Relaxed crystal structures

SnSi (F-43m), relaxed in r2SCAN+rVV10:
{"group": "F-43m", "cell": {"a": 5.997}, "sites": [["Sn", "4a", 0, 0, 0], ["Si", "4c", 0.25, 0.25, 0.25]]}

SnSi9 (I-4), relaxed in r2SCAN+rVV10:
{"group": "I-4", "cell": {"a": 8.752, "c": 5.543}, "sites": [["Sn", "2a", 0, 0, 0], ["Si", "8g", 0.107, 0.2122, 0.2717], ["Si", "8g", 0.1952, 0.4, 1.001], ["Si", "2d", 0, 0.5, 0.75]]}

SnSi9 (I-4m2), relaxed in r2SCAN+rVV10:
{"group": "I-4m2", "cell": {"a": 3.914, "c": 27.816}, "sites": [["Sn", "2a", 0, 0, 0], ["Si", "4f", 0, 0.5, 0.058], ["Si", "4e", 0, 0, 0.6054], ["Si", "4f", 0, 0.5, 0.6537], ["Si", "4e", 0, 0, 0.2018], ["Si", "2c", 0, 0.5, 0.25]]}

SnSi7 (P63mc), relaxed in r2SCAN+rVV10:
{"group": "P6_3mc", "cell": {"a": 7.839, "c": 6.489}, "sites": [["Sn", "2b", "1/3", "2/3", 0], ["Si", "2b", "1/3", "2/3", 0.3971], ["Si", "6c", 0.8425, 0.1575, 0.3638], ["Si", "6c", 0.8359, 0.1641, -0.0018]]}

SnSi4 (I41/a), relaxed in r2SCAN+rVV10:
{"group": "I4_1/a", "origin": 1, "cell": {"a": 8.917, "c": 5.66}, "sites": [["Sn", "4a", 0, 0, 0], ["Si", "16f", 0.1065, 0.2071, 0.7273]]}

SnSi9 (P21), relaxed in r2SCAN+rVV10:
{"group": "P2_1", "cell": {"a": 6.748, "b": 6.453, "c": 10.313, "beta": 109.08}, "sites": [["Sn", "2a", 0.9346, 0, 0.1999], ["Si", "2a", 0.5364, -0.0034, 0.4042], ["Si", "2a", 0.1367, -0.0018, 0.6034], ["Si", "2a", 0.7221, -0.002, 0.7925], ["Si", "2a", 0.3363, -0.0011, 0.0009], ["Si", "2a", 0.9369, 0.3995, 0.1974], ["Si", "2a", 0.5393, 0.3669, 0.4032], ["Si", "2a", 0.1342, 0.3644, 0.5838], ["Si", "2a", 0.7058, 0.3642, 0.7981], ["Si", "2a", 0.3505, 0.3646, 0.0164]]}

SnSi7 (I-42m), relaxed in r2SCAN+rVV10:
{"group": "I-42m", "cell": {"a": 5.57, "c": 11.118}, "sites": [["Sn", "2a", 0, 0, 0], ["Si", "2b", 0, 0, 0.5], ["Si", "4d", 0, 0.5, 0.25], ["Si", "8i", 0.2667, 0.2667, 0.1311]]}

SnGeSi8 (I-4), relaxed in r2SCAN+rVV10:
{"group": "I-4", "cell": {"a": 8.784, "c": 5.564}, "sites": [["Sn", "2a", 0, 0, 0], ["Si", "8g", 0.1069, 0.2112, 0.2717], ["Si", "8g", 0.1977, 0.3988, 0.0053], ["Ge", "2d", 0, 0.5, 0.75]]}

SnSi9 (P2/c), relaxed in r2SCAN+rVV10:
{"group": "P2/c", "cell": {"a": 8.764, "b": 5.544, "c": 8.752, "beta": 90.03}, "sites": [["Sn", "2e", 0, 0.1138, 0.25], ["Si", "2f", 0.5, 0.3657, 0.25], ["Si", "4g", 0.1082, 0.6067, 0.9556], ["Si", "4g", 0.2155, 0.1457, 0.6442], ["Si", "4g", 0.5983, 0.1211, 0.4512], ["Si", "4g", 0.6922, 0.6264, 0.1491]]}

SnSi9 (P-1), relaxed in r2SCAN+rVV10:
{"group": "P-1", "cell": {"a": 8.761, "b": 8.749, "c": 5.538, "alpha": 90.12, "beta": 90.07, "gamma": 90.13}, "sites": [["Sn", "2i", 0.9433, 0.8879, 0.8549], ["Si", "2i", 0.1585, 0.313, 0.8561], ["Si", "2i", 0.8345, 0.214, 0.3934], ["Si", "2i", 0.2704, 0.9926, 0.3916], ["Si", "2i", 0.353, 0.697, 0.8761], ["Si", "2i", 0.5478, 0.1024, 0.8827], ["Si", "2i", 0.7474, 0.4995, 0.8793], ["Si", "2i", 0.45, 0.4008, 0.3725], ["Si", "2i", 0.6434, 0.7983, 0.373], ["Si", "2i", 0.0514, 0.5932, 0.367]]}
